Relaxed structures: Pnma Co2Si(100) on P63/mmc Lu(0001)

5 cells of Co2Si(100) on 12 of Lu(0001), with [001] along [11-20]; the film is strained by +0.2% and −0.6% in the plane and +0.4% along its normal. The learned potential PET-MAD placed the film on the substrate, for up to three pairs of terminations. DFT then relaxed up to 6 Å on each side of the interface, with the rest of the substrate held and the rest of the film rigid, and the same atoms of each slab alone.

The interface (100 Co, 60 Lu and 50 Si atoms), relaxed in r2SCAN+rVV10:
210
Lattice="-6.9997 0 0 0 -18.1857 0 0 0 38.4" pbc="T T F"
Lu -5.253 -17.186 7.492
Lu -1.753 -17.186 7.492
Lu -3.503 -14.155 7.492
Lu -0.003 -14.155 7.492
Lu -5.253 -11.124 7.492
Lu -1.753 -11.124 7.492
Lu -3.503 -8.093 7.492
Lu -0.003 -8.093 7.492
Lu -5.253 -5.062 7.492
Lu -1.753 -5.062 7.492
Lu -3.503 -2.031 7.492
Lu -0.003 -2.031 7.492
Lu -3.502 -16.165 10.118
Lu -0.003 -16.165 10.118
Lu -5.252 -13.134 10.118
Lu -1.752 -13.134 10.118
Lu -3.502 -10.103 10.118
Lu -0.003 -10.103 10.118
Lu -5.252 -7.072 10.118
Lu -1.752 -7.072 10.118
Lu -3.502 -4.041 10.118
Lu -0.003 -4.041 10.118
Lu -5.252 -1.01 10.118
Lu -1.752 -1.01 10.118
Lu -5.25 -17.175 12.832
Lu -1.75 -17.175 12.832
Lu -3.5 -14.144 12.832
Lu 0 -14.144 12.832
Lu -5.25 -11.114 12.832
Lu -1.75 -11.114 12.832
Lu -3.5 -8.082 12.832
Lu 0 -8.082 12.832
Lu -5.25 -5.052 12.832
Lu -1.75 -5.052 12.832
Lu -3.5 -2.021 12.832
Lu 0 -2.021 12.832
Lu -6.98 -16.055 15.415
Lu -3.526 -16.206 15.519
Lu -1.772 -13.159 15.474
Lu -5.11 -13.149 15.492
Lu -0.039 -10.278 15.491
Lu -5.15 -7.095 15.459
Lu -5.199 -0.947 15.47
Lu -3.538 -9.997 15.639
Lu -0.142 -4.072 15.572
Lu -3.694 -3.959 15.573
Lu -1.641 -1.02 15.574
Lu -1.606 -7.075 15.717
Lu -1.616 -16.899 18.115
Lu -6.788 -13.816 18.215
Lu -6.602 -8.847 18.248
Lu -5.572 -17.027 18.303
Lu -6.484 -2.244 18.343
Lu -5.129 -11.382 18.429
Lu -2.166 -11.207 18.403
Lu -5.848 -5.596 18.397
Lu -3.276 -14.474 18.472
Lu -2.463 -4.41 18.527
Lu -3.164 -1.139 18.517
Lu -3.073 -7.826 18.631
Co -0.352 -11.37 19.823
Co -0.666 -0.488 19.807
Co -0.723 -15.166 19.875
Co -0.695 -7.568 19.864
Co -0.432 -4.208 19.89
Co -3.882 -16.887 20.057
Co -4.014 -9.705 20.102
Co -4.085 -2.604 20.138
Co -4.04 -13.005 20.17
Co -4.009 -5.818 20.225
Si -1.681 -13.178 20.668
Si -1.685 -9.542 20.727
Si -1.702 -2.393 20.703
Si -5.098 -15.059 20.842
Si -5.07 -7.759 20.824
Si -5.117 -0.543 20.799
Co -6.387 -16.89 20.893
Si -1.722 -16.927 20.917
Co -6.384 -13.251 20.902
Co -6.395 -9.506 20.902
Si -1.752 -5.892 20.888
Co -6.395 -6.002 21.039
Co -6.425 -2.329 20.988
Co -2.851 -15 21.391
Si -5.227 -11.369 21.383
Si -5.23 -4.171 21.35
Co -2.895 -0.607 21.387
Co -2.839 -11.378 21.456
Co -2.877 -7.759 21.467
Co -2.882 -4.116 21.568
Co -0.469 -15.056 22.191
Co -0.498 -11.394 22.184
Co -0.514 -7.785 22.214
Co -0.513 -4.148 22.248
Co -0.492 -0.489 22.177
Co -4.426 -16.868 22.455
Co -4.431 -13.277 22.52
Co -4.427 -9.518 22.505
Co -4.446 -2.278 22.526
Co -4.424 -6.007 22.574
Co -2.012 -16.87 23.15
Co -1.988 -13.224 23.067
Co -2.005 -9.589 23.105
Co -1.998 -2.322 23.109
Co -2.006 -5.954 23.18
Si -6.663 -16.867 23.286
Si -6.679 -13.236 23.3
Si -6.678 -9.582 23.307
Si -6.684 -5.976 23.346
Si -6.688 -2.298 23.333
Si -3.222 -15.044 23.672
Si -3.197 -11.417 23.715
Si -3.229 -0.5 23.677
Si -3.208 -7.78 23.753
Si -3.198 -4.126 23.801
Co -5.494 -15.055 23.938
Co -5.482 -11.407 23.889
Co -5.487 -4.134 23.907
Co -5.498 -0.483 23.942
Co -5.495 -7.781 23.963
Co -0.954 -15.041 24.535
Co -0.941 -11.413 24.533
Co -0.951 -0.499 24.537
Co -0.946 -7.783 24.554
Co -0.934 -4.129 24.566
Co -3.959 -16.864 24.906
Co -3.951 -13.235 24.921
Co -3.959 -9.604 24.922
Co -3.962 -2.299 24.928
Co -3.968 -5.958 24.951
Co -6.411 -16.862 25.573
Co -6.411 -13.225 25.573
Co -6.411 -9.588 25.573
Co -6.411 -5.951 25.573
Co -6.411 -2.314 25.573
Si -1.72 -16.868 25.706
Si -1.72 -13.231 25.706
Si -1.72 -9.594 25.706
Si -1.72 -5.957 25.706
Si -1.72 -2.32 25.706
Si -5.22 -15.046 26.183
Si -5.22 -11.409 26.183
Si -5.22 -7.772 26.183
Si -5.22 -4.135 26.183
Si -5.22 -0.497 26.183
Co -2.91 -15.049 26.334
Co -2.91 -11.412 26.334
Co -2.91 -7.775 26.334
Co -2.91 -4.138 26.334
Co -2.91 -0.501 26.334
Co -0.512 -15.047 26.949
Co -0.512 -11.41 26.949
Co -0.512 -7.772 26.949
Co -0.512 -4.135 26.949
Co -0.512 -0.498 26.949
Co -4.41 -16.866 27.318
Co -4.41 -13.229 27.318
Co -4.41 -9.591 27.318
Co -4.41 -5.954 27.318
Co -4.41 -2.317 27.318
Si -6.703 -16.866 28.026
Co -2.02 -16.865 27.988
Si -6.703 -13.228 28.026
Co -2.02 -13.227 27.988
Si -6.703 -9.591 28.026
Co -2.02 -9.59 27.988
Si -6.703 -5.954 28.026
Co -2.02 -5.953 27.988
Si -6.703 -2.317 28.026
Co -2.02 -2.316 27.988
Co -5.513 -15.046 28.631
Si -3.169 -15.046 28.632
Co -5.513 -11.409 28.631
Si -3.169 -11.409 28.632
Co -5.513 -7.772 28.631
Si -3.169 -7.772 28.632
Co -5.513 -4.135 28.631
Si -3.169 -4.135 28.632
Co -5.513 -0.497 28.631
Si -3.169 -0.497 28.632
Co -0.875 -15.047 29.389
Co -0.875 -11.41 29.389
Co -0.875 -7.773 29.389
Co -0.875 -4.136 29.389
Co -0.875 -0.499 29.389
Co -4.078 -16.866 29.738
Co -4.078 -13.228 29.738
Co -4.078 -9.591 29.738
Co -4.078 -5.954 29.738
Co -4.078 -2.317 29.738
Co -6.409 -16.865 30.243
Co -6.409 -13.228 30.243
Co -6.409 -9.591 30.243
Co -6.409 -5.954 30.243
Co -6.409 -2.317 30.243
Si -1.763 -16.865 30.387
Si -1.763 -13.228 30.387
Si -1.763 -9.591 30.387
Si -1.763 -5.954 30.387
Si -1.763 -2.317 30.387
Si -5.173 -15.046 30.854
Si -5.173 -11.409 30.854
Si -5.173 -7.772 30.854
Si -5.173 -4.135 30.854
Si -5.173 -0.497 30.854
Co -2.935 -15.047 30.983
Co -2.935 -11.41 30.983
Co -2.935 -7.773 30.983
Co -2.935 -4.136 30.983
Co -2.935 -0.498 30.983

The strained slab of Pnma Co2Si(100) alone (100 Co and 50 Si atoms), relaxed in r2SCAN+rVV10:
150
Lattice="-6.9997 0 0 0 -18.1857 0 0 0 24" pbc="T T F"
Co -0.598 -15.046 6.468
Co -0.598 -11.409 6.468
Co -0.599 -7.772 6.468
Co -0.598 -4.135 6.468
Co -0.599 -0.498 6.468
Co -3.97 -16.864 6.708
Co -3.97 -13.228 6.708
Co -3.97 -9.591 6.708
Co -3.97 -5.953 6.708
Co -3.97 -2.317 6.708
Si -1.729 -16.865 7.263
Si -1.729 -13.228 7.263
Si -1.729 -9.591 7.263
Si -1.729 -5.953 7.263
Si -1.729 -2.317 7.263
Si -5.132 -7.772 7.45
Si -5.132 -0.498 7.448
Si -5.133 -15.046 7.451
Si -5.132 -11.409 7.45
Si -5.133 -4.135 7.452
Co -6.414 -16.865 7.553
Co -6.415 -13.228 7.553
Co -6.414 -9.591 7.553
Co -6.415 -5.954 7.553
Co -6.415 -2.316 7.553
Co -2.852 -15.046 8.015
Co -2.852 -11.409 8.015
Co -2.852 -7.772 8.015
Co -2.852 -4.135 8.015
Co -2.853 -0.498 8.015
Co -0.483 -15.046 8.728
Co -0.483 -11.409 8.728
Co -0.483 -7.772 8.728
Co -0.483 -4.135 8.729
Co -0.483 -0.498 8.728
Co -4.4 -16.865 9.009
Co -4.4 -13.228 9.009
Co -4.4 -9.591 9.009
Co -4.4 -5.954 9.009
Co -4.4 -2.316 9.009
Co -1.98 -16.865 9.649
Co -1.98 -13.228 9.65
Co -1.98 -9.591 9.65
Co -1.98 -5.954 9.65
Co -1.98 -2.317 9.65
Si -6.663 -16.865 9.851
Si -6.664 -13.228 9.851
Si -6.664 -9.591 9.851
Si -6.664 -5.954 9.851
Si -6.664 -2.316 9.851
Si -3.186 -15.047 10.255
Si -3.186 -11.409 10.255
Si -3.186 -7.772 10.255
Si -3.186 -4.135 10.255
Si -3.186 -0.498 10.255
Co -5.467 -15.046 10.437
Co -5.467 -11.409 10.437
Co -5.467 -7.772 10.437
Co -5.467 -4.135 10.437
Co -5.467 -0.497 10.437
Co -0.919 -15.048 11.063
Co -0.919 -11.41 11.063
Co -0.919 -7.773 11.063
Co -0.919 -4.136 11.063
Co -0.919 -0.499 11.062
Co -3.939 -16.866 11.43
Co -3.939 -13.228 11.43
Co -3.939 -9.591 11.43
Co -3.939 -5.954 11.43
Co -3.939 -2.317 11.43
Co -6.385 -16.861 12.089
Co -6.385 -13.224 12.089
Co -6.385 -9.587 12.089
Co -6.385 -5.95 12.089
Co -6.385 -2.313 12.089
Si -1.694 -16.867 12.222
Si -1.694 -13.23 12.222
Si -1.694 -9.593 12.222
Si -1.694 -5.956 12.222
Si -1.694 -2.319 12.222
Si -5.194 -15.045 12.699
Si -5.194 -11.408 12.699
Si -5.194 -7.771 12.699
Si -5.194 -4.134 12.699
Si -5.194 -0.496 12.699
Co -2.884 -15.048 12.85
Co -2.884 -11.411 12.85
Co -2.884 -7.774 12.85
Co -2.884 -4.137 12.85
Co -2.884 -0.5 12.85
Co -0.486 -15.046 13.465
Co -0.486 -11.409 13.465
Co -0.486 -7.772 13.465
Co -0.486 -4.135 13.465
Co -0.486 -0.497 13.465
Co -4.384 -16.865 13.834
Co -4.384 -13.228 13.834
Co -4.384 -9.591 13.834
Co -4.384 -5.953 13.834
Co -4.384 -2.316 13.834
Si -6.677 -16.865 14.542
Co -1.994 -16.864 14.504
Si -6.677 -13.227 14.542
Co -1.994 -13.227 14.504
Si -6.677 -9.59 14.542
Co -1.994 -9.589 14.504
Si -6.677 -5.953 14.542
Co -1.994 -5.952 14.504
Si -6.677 -2.316 14.542
Co -1.994 -2.315 14.504
Co -5.487 -15.045 15.147
Si -3.144 -15.045 15.148
Co -5.487 -11.408 15.147
Si -3.144 -11.408 15.148
Co -5.487 -7.771 15.147
Si -3.144 -7.771 15.148
Co -5.487 -4.134 15.147
Si -3.144 -4.134 15.148
Co -5.487 -0.496 15.147
Si -3.144 -0.497 15.148
Co -0.849 -15.047 15.905
Co -0.849 -11.409 15.905
Co -0.849 -7.772 15.905
Co -0.849 -4.135 15.905
Co -0.849 -0.498 15.905
Co -4.052 -16.865 16.254
Co -4.052 -13.228 16.254
Co -4.052 -9.591 16.254
Co -4.052 -5.953 16.254
Co -4.052 -2.316 16.254
Co -6.383 -16.864 16.759
Co -6.383 -13.227 16.759
Co -6.383 -9.59 16.759
Co -6.383 -5.953 16.759
Co -6.383 -2.316 16.759
Si -1.737 -16.864 16.903
Si -1.737 -13.227 16.903
Si -1.737 -9.59 16.903
Si -1.737 -5.953 16.903
Si -1.737 -2.316 16.903
Si -5.147 -15.045 17.37
Si -5.147 -11.408 17.37
Si -5.147 -7.771 17.37
Si -5.147 -4.134 17.37
Si -5.147 -0.497 17.37
Co -2.909 -15.046 17.499
Co -2.909 -11.409 17.499
Co -2.909 -7.772 17.499
Co -2.909 -4.135 17.499
Co -2.909 -0.497 17.499

The interface (100 Co, 60 Lu and 50 Si atoms), relaxed in r2SCAN+rVV10:
210
Lattice="-6.9997 0 0 0 -18.1857 0 0 0 38.4" pbc="T T F"
Lu -5.253 -17.186 7.359
Lu -1.753 -17.186 7.359
Lu -3.503 -14.155 7.359
Lu -0.003 -14.155 7.359
Lu -5.253 -11.124 7.359
Lu -1.753 -11.124 7.359
Lu -3.503 -8.093 7.359
Lu -0.003 -8.093 7.359
Lu -5.253 -5.062 7.359
Lu -1.753 -5.062 7.359
Lu -3.503 -2.031 7.359
Lu -0.003 -2.031 7.359
Lu -3.502 -16.165 9.985
Lu -0.003 -16.165 9.985
Lu -5.252 -13.134 9.985
Lu -1.752 -13.134 9.985
Lu -3.502 -10.103 9.985
Lu -0.003 -10.103 9.985
Lu -5.252 -7.072 9.985
Lu -1.752 -7.072 9.985
Lu -3.502 -4.041 9.985
Lu -0.003 -4.041 9.985
Lu -5.252 -1.01 9.985
Lu -1.752 -1.01 9.985
Lu -5.25 -17.175 12.699
Lu -1.75 -17.175 12.699
Lu -3.5 -14.144 12.699
Lu 0 -14.144 12.699
Lu -5.25 -11.114 12.699
Lu -1.75 -11.114 12.699
Lu -3.5 -8.082 12.699
Lu 0 -8.082 12.699
Lu -5.25 -5.052 12.699
Lu -1.75 -5.052 12.699
Lu -3.5 -2.021 12.699
Lu 0 -2.021 12.699
Lu -0.007 -4.056 15.219
Lu -1.77 -7.117 15.314
Lu -3.508 -4.005 15.263
Lu -1.848 -13.15 15.436
Lu -3.571 -10.09 15.405
Lu -5.226 -7.115 15.358
Lu -1.746 -1.049 15.423
Lu -3.567 -16.158 15.493
Lu -0.037 -16.194 15.538
Lu -5.294 -13.117 15.512
Lu -0.049 -10.103 15.451
Lu -5.205 -1.056 15.476
Lu -5.244 -5.091 17.828
Lu -1.824 -5.115 17.796
Lu -6.961 -7.712 18.112
Lu -6.958 -2.463 18.152
Lu -1.954 -17.428 18.264
Lu -0.196 -14.212 18.3
Lu -1.972 -10.885 18.258
Lu -3.454 -7.784 18.29
Lu -3.437 -2.398 18.362
Lu -5.398 -17.558 18.474
Lu -5.331 -10.748 18.491
Lu -3.715 -14.165 18.627
Co -0.285 -5.053 19.669
Co -0.341 -16.242 19.849
Co -0.335 -12.102 19.825
Co -0.406 -9.241 19.8
Co -0.451 -0.937 19.82
Co -2.951 -5.072 20.127
Co -2.882 -16.005 20.332
Co -2.873 -12.331 20.344
Co -2.868 -8.845 20.419
Si -5.167 -8.733 20.545
Si -5.146 -5.066 20.548
Si -5.178 -1.407 20.538
Co -2.877 -1.319 20.466
Si -5.13 -15.898 20.642
Si -5.128 -12.445 20.635
Si -1.67 -6.909 20.563
Si -1.674 -3.242 20.627
Si -1.712 -14.17 20.836
Co -6.429 -6.945 21.042
Si -1.734 -17.735 21.128
Co -6.471 -14.172 21.132
Si -1.715 -10.597 21.115
Co -6.427 -3.192 21.064
Co -6.337 -17.764 21.324
Co -6.324 -10.585 21.324
Co -3.988 -6.907 21.621
Co -3.996 -3.247 21.634
Co -4.037 -17.768 21.739
Co -4.005 -14.166 21.748
Co -4.027 -10.561 21.73
Co -1.026 -5.083 22.022
Co -0.949 -8.67 22.113
Co -0.944 -1.471 22.132
Co -0.947 -15.936 22.179
Co -0.935 -12.4 22.166
Co -5.54 -5.074 22.73
Co -5.519 -8.698 22.791
Si -3.228 -5.077 22.822
Co -5.519 -1.45 22.795
Co -5.519 -15.97 22.86
Si -3.203 -15.977 22.887
Co -5.513 -12.371 22.861
Si -3.197 -12.355 22.882
Si -3.208 -8.693 22.865
Si -3.213 -1.457 22.881
Si -6.748 -6.878 23.315
Si -6.744 -3.272 23.332
Si -6.727 -14.168 23.424
Si -6.699 -17.814 23.51
Co -2.012 -17.809 23.505
Co -2.031 -14.166 23.542
Si -6.696 -10.521 23.505
Co -2.006 -10.524 23.497
Co -2.028 -6.876 23.514
Co -2.026 -3.276 23.508
Co -4.419 -17.811 24.137
Co -4.416 -10.524 24.133
Co -4.451 -6.875 24.098
Co -4.451 -3.276 24.103
Co -4.432 -14.171 24.163
Co -0.508 -8.68 24.539
Co -0.496 -5.076 24.509
Co -0.512 -1.466 24.545
Co -0.516 -15.977 24.567
Co -0.516 -12.354 24.562
Co -2.936 -8.711 25.145
Co -2.934 -5.075 25.14
Co -2.932 -15.993 25.167
Co -2.932 -12.341 25.164
Co -2.937 -1.44 25.151
Si -5.234 -15.988 25.302
Si -5.234 -12.351 25.302
Si -5.234 -8.714 25.302
Si -5.234 -5.077 25.302
Si -5.234 -1.439 25.302
Si -1.735 -17.807 25.791
Si -1.735 -14.17 25.791
Si -1.735 -10.533 25.791
Si -1.735 -6.895 25.791
Si -1.735 -3.258 25.791
Co -6.425 -17.8 25.921
Co -6.425 -14.163 25.921
Co -6.425 -10.526 25.921
Co -6.425 -6.889 25.921
Co -6.425 -3.252 25.921
Co -4.024 -17.803 26.529
Co -4.024 -14.166 26.529
Co -4.024 -10.528 26.529
Co -4.024 -6.891 26.529
Co -4.024 -3.254 26.529
Co -0.921 -15.987 26.929
Co -0.921 -12.35 26.929
Co -0.921 -8.713 26.929
Co -0.921 -5.075 26.929
Co -0.921 -1.438 26.929
Co -5.527 -15.984 27.588
Si -3.211 -15.984 27.616
Co -5.527 -12.347 27.588
Si -3.211 -12.347 27.616
Co -5.527 -8.71 27.588
Si -3.211 -8.71 27.616
Co -5.527 -5.073 27.588
Si -3.211 -5.072 27.616
Co -5.527 -1.436 27.588
Si -3.211 -1.435 27.616
Si -6.732 -17.803 28.198
Si -6.732 -14.166 28.198
Si -6.732 -10.529 28.198
Si -6.732 -6.892 28.198
Si -6.732 -3.255 28.198
Co -2.044 -17.802 28.256
Co -2.044 -14.165 28.256
Co -2.044 -10.528 28.256
Co -2.044 -6.891 28.256
Co -2.044 -3.254 28.256
Co -4.443 -17.804 28.909
Co -4.443 -14.167 28.909
Co -4.443 -10.53 28.909
Co -4.443 -6.893 28.909
Co -4.443 -3.256 28.909
Co -0.588 -15.985 29.373
Co -0.588 -12.348 29.373
Co -0.588 -8.71 29.373
Co -0.588 -5.073 29.373
Co -0.588 -1.436 29.373
Co -2.934 -15.985 29.855
Co -2.934 -12.348 29.855
Co -2.934 -8.711 29.855
Co -2.934 -5.074 29.855
Co -2.934 -1.437 29.855
Si -5.203 -15.984 30.209
Si -5.203 -12.347 30.209
Si -5.203 -8.71 30.209
Si -5.203 -5.073 30.209
Si -5.203 -1.436 30.209
Si -1.714 -17.803 30.55
Si -1.714 -14.166 30.55
Si -1.714 -10.528 30.55
Si -1.714 -6.891 30.55
Si -1.714 -3.254 30.55
Co -6.431 -17.803 30.553
Co -6.431 -14.166 30.553
Co -6.431 -10.528 30.553
Co -6.431 -6.891 30.553
Co -6.431 -3.254 30.553
Co -3.986 -17.805 31.125
Co -3.986 -14.168 31.125
Co -3.986 -10.531 31.125
Co -3.986 -6.894 31.125
Co -3.986 -3.257 31.125

The strained slab of Pnma Co2Si(100) alone (100 Co and 50 Si atoms), relaxed in r2SCAN+rVV10:
150
Lattice="-6.9997 0 0 0 -18.1857 0 0 0 25.6" pbc="T T F"
Co -0.493 -15.983 7.198
Co -0.493 -12.346 7.198
Co -0.493 -8.709 7.198
Co -0.493 -5.072 7.197
Co -0.493 -1.435 7.198
Si -5.239 -15.983 7.754
Co -2.947 -15.983 7.776
Si -5.239 -12.346 7.753
Co -2.947 -12.346 7.776
Si -5.239 -8.709 7.754
Co -2.947 -8.709 7.776
Si -5.239 -5.072 7.753
Co -2.947 -5.072 7.777
Si -5.239 -1.435 7.754
Co -2.947 -1.435 7.776
Si -1.747 -17.802 8.139
Si -1.747 -14.165 8.139
Si -1.747 -10.528 8.139
Si -1.747 -6.89 8.139
Si -1.747 -3.253 8.139
Co -6.483 -17.802 8.486
Co -6.483 -14.165 8.486
Co -6.483 -10.528 8.486
Co -6.483 -6.891 8.486
Co -6.483 -3.253 8.486
Co -4.144 -17.802 8.955
Co -4.144 -14.165 8.955
Co -4.144 -10.528 8.955
Co -4.144 -6.891 8.955
Co -4.144 -3.253 8.955
Co -0.971 -15.983 9.427
Co -0.971 -12.346 9.427
Co -0.971 -8.709 9.427
Co -0.971 -5.072 9.427
Co -0.971 -1.435 9.427
Co -5.577 -15.983 10.064
Si -3.265 -15.983 10.116
Co -5.577 -12.346 10.064
Si -3.265 -12.346 10.116
Co -5.577 -8.709 10.064
Si -3.265 -8.709 10.116
Co -5.577 -5.072 10.064
Si -3.265 -5.072 10.116
Co -5.577 -1.435 10.064
Si -3.265 -1.435 10.116
Si -6.758 -17.802 10.712
Si -6.758 -14.164 10.712
Si -6.758 -10.527 10.712
Si -6.758 -6.89 10.712
Si -6.758 -3.253 10.713
Co -2.063 -17.802 10.753
Co -2.063 -14.165 10.753
Co -2.063 -10.528 10.753
Co -2.063 -6.891 10.753
Co -2.063 -3.253 10.753
Co -4.476 -17.803 11.377
Co -4.476 -14.166 11.377
Co -4.476 -10.529 11.377
Co -4.476 -6.891 11.377
Co -4.476 -3.254 11.377
Co -0.549 -15.982 11.819
Co -0.549 -12.345 11.819
Co -0.549 -8.708 11.819
Co -0.549 -5.071 11.819
Co -0.549 -1.433 11.819
Co -2.973 -15.984 12.403
Co -2.973 -12.347 12.403
Co -2.973 -8.709 12.403
Co -2.973 -5.072 12.403
Co -2.973 -1.435 12.403
Si -5.273 -15.985 12.563
Si -5.273 -12.348 12.563
Si -5.273 -8.711 12.563
Si -5.273 -5.074 12.563
Si -5.273 -1.436 12.563
Si -1.775 -17.804 13.052
Si -1.775 -14.167 13.052
Si -1.775 -10.529 13.052
Si -1.775 -6.892 13.052
Si -1.775 -3.255 13.052
Co -6.465 -17.797 13.182
Co -6.465 -14.16 13.182
Co -6.465 -10.523 13.182
Co -6.465 -6.886 13.182
Co -6.465 -3.249 13.182
Co -4.064 -17.8 13.79
Co -4.064 -14.163 13.79
Co -4.064 -10.525 13.79
Co -4.064 -6.888 13.79
Co -4.064 -3.251 13.79
Co -0.96 -15.984 14.19
Co -0.96 -12.347 14.19
Co -0.96 -8.71 14.19
Co -0.96 -5.072 14.19
Co -0.96 -1.435 14.19
Co -5.567 -15.981 14.848
Co -5.567 -12.344 14.848
Co -5.567 -8.707 14.848
Co -5.567 -5.07 14.848
Co -5.567 -1.433 14.848
Si -3.251 -15.981 14.877
Si -3.251 -12.344 14.877
Si -3.251 -8.707 14.877
Si -3.251 -5.069 14.877
Si -3.251 -1.432 14.877
Si -6.771 -17.8 15.458
Co -2.083 -17.799 15.517
Si -6.771 -14.163 15.458
Co -2.083 -14.162 15.517
Si -6.771 -10.526 15.458
Co -2.083 -10.525 15.517
Si -6.771 -6.889 15.458
Co -2.083 -6.888 15.517
Si -6.771 -3.252 15.458
Co -2.083 -3.251 15.517
Co -4.483 -17.801 16.169
Co -4.483 -14.164 16.169
Co -4.483 -10.527 16.169
Co -4.483 -6.89 16.169
Co -4.483 -3.253 16.169
Co -0.627 -15.982 16.633
Co -0.627 -12.345 16.633
Co -0.627 -8.707 16.633
Co -0.627 -5.07 16.633
Co -0.627 -1.433 16.633
Co -2.974 -15.982 17.116
Co -2.974 -12.345 17.116
Co -2.974 -8.708 17.116
Co -2.974 -5.071 17.116
Co -2.974 -1.434 17.116
Si -5.242 -15.981 17.47
Si -5.242 -12.344 17.47
Si -5.242 -8.707 17.47
Si -5.242 -5.07 17.47
Si -5.242 -1.433 17.47
Co -6.471 -17.8 17.814
Si -1.753 -17.8 17.81
Co -6.471 -14.163 17.814
Si -1.753 -14.163 17.81
Co -6.471 -10.525 17.814
Si -1.753 -10.525 17.81
Co -6.471 -6.888 17.814
Si -1.753 -6.888 17.81
Co -6.471 -3.251 17.814
Si -1.753 -3.251 17.81
Co -4.025 -17.802 18.385
Co -4.025 -14.165 18.385
Co -4.025 -10.528 18.385
Co -4.025 -6.891 18.385
Co -4.025 -3.254 18.385
